Relaxed surfaces of B2O3 (Aea2)

Miller indices refer to the conventional cell with roughly a = 4.6 Å, b = 7.8 Å, c = 4.1 Å. A slab's termination, or an adsorbate's site, needn't be the most stable one. Unless it was free, the lattice is the bulk crystal's, which may come from another functional.

A (010) slab (12 B and 18 O atoms), relaxed in r2SCAN:
30
Lattice="4.1222 0 0 0 4.5596 0 0 0 24.1729" pbc="T T F"
O 3.724 2.886 6.614
O 1.663 3.953 6.614
B 2.468 2.995 7.127
B 0.407 3.844 7.127
O 4.068 0.04 8.169
O 2.007 2.24 8.169
B 0.268 0.416 9.448
B 2.329 1.864 9.448
O 1.718 0.533 9.778
O 3.779 1.747 9.778
O 1.718 2.815 10.489
O 3.779 4.025 10.489
B 0.272 2.682 10.817
B 2.333 4.157 10.817
O 2.015 0 12.086
O 4.076 2.28 12.086
B 2.333 0.402 13.356
B 0.272 1.878 13.356
O 3.779 0.535 13.683
O 1.718 1.745 13.683
O 3.779 2.813 14.395
O 1.718 4.027 14.395
B 2.329 2.696 14.724
B 0.268 4.143 14.724
O 2.007 2.32 16.004
O 4.068 4.52 16.004
B 0.407 0.716 17.046
B 2.468 1.564 17.046
O 1.663 0.606 17.559
O 3.724 1.674 17.559

A (100) slab (12 B and 18 O atoms), relaxed in r2SCAN:
30
Lattice="4.1222 0 0 2.0611 3.9032 0 0 0 25.6506" pbc="T T F"
O 3.77 2.401 6.671
O 4.087 0.079 6.977
B 2.53 2.758 7.037
B 4.374 1.373 7.43
O 1.73 1.676 7.651
O 3.79 1.502 8.897
B 2.341 1.209 9
O 4.058 3.824 9.312
B 4.38 2.566 9.788
O 1.712 2.243 9.95
O 3.776 2.296 11.151
B 2.324 2.602 11.282
O 6.123 3.881 11.661
B 4.384 1.244 12.08
O 1.711 1.565 12.227
O 3.772 1.565 13.424
B 2.323 1.244 13.571
O 4.062 3.881 13.989
B 4.385 2.602 14.368
O 1.715 2.296 14.499
O 3.773 2.243 15.701
B 2.319 2.566 15.862
O 6.119 3.824 16.338
B 4.402 1.209 16.651
O 1.729 1.502 16.754
O 3.791 1.676 17.999
B 2.313 1.373 18.221
B 4.592 2.758 18.614
O 2.026 0.079 18.673
O 1.709 2.401 18.98
